Relaxed structures from a DFT study of the aqueous cleavage of the Si-Si bond of SiHF-Si on an edge of a ten-atom cage cut from silicon and capped with H, as on a (100) face (a cluster model of silicon) by HF; 3 further explicit waters

They can include metastable forms and fragments. Learned potentials proposed many of the starting structures.

The reactants' complex (2 F, 22 H, 3 O and 10 Si atoms, singlet), relaxed in B3LYP-D4 in a continuum of water:
37
pbc="F F F"
F 2.883 -0.728 -0.298
Si 1.732 -1.889 -0.582
Si 0.574 -1.272 -2.526
Si -1.197 -2.777 -2.869
Si -2.635 -2.752 -1.015
Si -3.451 -0.576 -0.673
Si -1.669 0.908 -0.299
Si -0.281 0.889 -2.193
Si -0.521 0.209 1.626
Si 0.329 -1.955 1.296
Si -1.432 -3.451 0.874
F 3.471 2.159 2.712
O 0.962 3.709 0.363
O 1.315 3.882 3.094
O 3.062 2.034 0.343
H 2.507 -3.145 -0.758
H 1.51 -1.295 -3.686
H -1.934 -2.368 -4.096
H -0.664 -4.15 -3.083
H -3.77 -3.689 -1.256
H -4.229 -0.144 -1.867
H -4.368 -0.569 0.501
H -2.207 2.283 -0.088
H -1.077 1.289 -3.386
H 0.843 1.851 -2.044
H 0.592 1.135 1.951
H -1.464 0.194 2.778
H 1.116 -2.398 2.482
H -0.891 -4.821 0.656
H -2.322 -3.488 2.067
H 2.828 1.13 0.067
H 1.152 4.568 -0.043
H 1.003 3.865 1.339
H 2.066 3.254 3.118
H 0.601 3.434 3.575
H 3.314 2.07 1.698
H 2.252 2.603 0.221

The products' complex (2 F, 22 H, 3 O and 10 Si atoms, singlet), relaxed in B3LYP-D4 in a continuum of water:
37
pbc="F F F"
F -0.229 2.946 -0.914
Si -0.033 1.809 -2.083
Si -1.517 0.098 -1.496
Si -3.125 1.026 -0.053
Si -2.528 0.963 2.214
Si -2.233 -1.301 2.753
Si -0.332 -2.109 1.642
Si -0.516 -1.878 -0.693
Si 1.533 -1.006 2.541
Si 1.421 1.296 2.119
Si -0.629 2.218 2.8
F 1.558 1.505 -1.905
O 3.439 -0.525 -1.133
O 2.571 -1.566 -3.535
O 0.473 0.133 -4.003
H -0.246 2.58 -3.318
H -2.216 -0.256 -2.765
H -3.42 2.419 -0.49
H -4.383 0.239 -0.19
H -3.678 1.509 2.996
H -3.444 -2.067 2.346
H -2.05 -1.476 4.221
H -0.184 -3.571 1.909
H -1.392 -2.988 -1.165
H 0.816 -2.062 -1.323
H 1.57 -1.256 4.009
H 2.785 -1.558 1.949
H 2.529 2.007 2.818
H -0.612 2.294 4.29
H -0.76 3.609 2.285
H 1.607 1.489 0.661
H 2.771 0.177 -1.057
H 3.275 -1.109 -0.376
H 3.28 -1.433 -4.182
H 2.943 -1.251 -2.676
H 1.21 -0.507 -3.837
H -0.254 -0.4 -4.357

An intermediate (2 F, 22 H, 3 O and 10 Si atoms, singlet), relaxed in B3LYP-D4 in a continuum of water:
37
pbc="F F F"
F -0.831 1.964 -2.413
Si -1.298 0.979 -1.047
Si -0.703 2.601 0.55
Si -0.115 1.57 2.573
Si 1.593 0.003 2.199
Si 3.462 1.157 1.366
Si 2.917 2.202 -0.666
Si 1.186 3.737 -0.256
Si 2.294 0.533 -2.2
Si 0.406 -0.607 -1.396
Si 0.994 -1.635 0.627
F -1.941 -0.11 0.427
O -3.289 -2.119 -0.078
O -2.877 -2.629 -2.575
O -2.497 -4.167 1.276
H -2.674 0.81 -1.578
H -1.799 3.588 0.795
H -1.287 0.92 3.222
H 0.407 2.581 3.539
H 1.965 -0.654 3.488
H 4.595 0.209 1.161
H 3.909 2.178 2.356
H 4.12 2.926 -1.178
H 0.87 4.493 -1.501
H 1.682 4.73 0.741
H 2.027 1.139 -3.534
H 3.451 -0.395 -2.365
H 0.019 -1.658 -2.391
H -0.109 -2.479 1.161
H 2.17 -2.534 0.434
H -2.725 -1.291 0.161
H -3.129 -2.323 -1.066
H -2.966 -2.916 0.473
H -3.373 -2.02 -3.146
H -1.943 -2.469 -2.792
H -2.953 -4.25 2.13
H -1.558 -4.062 1.504

An intermediate (2 F, 22 H, 3 O and 10 Si atoms, singlet), relaxed in B3LYP-D4 in a continuum of water:
37
pbc="F F F"
F -3.355 -2.021 -1.2
Si -2.06 -1.139 -0.736
Si -0.233 -2.597 -0.616
Si 1.418 -1.947 -2.165
Si 3.11 -0.554 -1.321
Si 3.848 -1.413 0.732
Si 2.104 -1.298 2.298
Si 0.475 -2.842 1.614
Si 1.171 0.854 2.348
Si 0.234 1.507 0.285
Si 2.21 1.587 -0.999
F -2.553 -0.632 0.738
O -3.258 2.788 -2.396
O -2.428 3.215 0.019
O -3.952 1.751 1.496
H -2.077 0.019 -1.648
H -0.779 -3.916 -1.062
H 0.729 -1.285 -3.31
H 2.018 -3.207 -2.691
H 4.235 -0.601 -2.307
H 4.312 -2.822 0.58
H 5.015 -0.617 1.211
H 2.61 -1.767 3.626
H -0.728 -2.78 2.492
H 1.025 -4.224 1.727
H 2.231 1.805 2.807
H 0.157 0.842 3.449
H -0.148 0.094 -0.148
H 1.981 2.166 -2.36
H 3.259 2.452 -0.377
H -1.489 2.741 0.104
H -2.988 1.894 -2.664
H -2.742 3.065 -0.942
H -2.854 3.379 -3.052
H -3.057 2.679 0.627
H -3.886 1.957 2.443
H -3.554 0.866 1.398
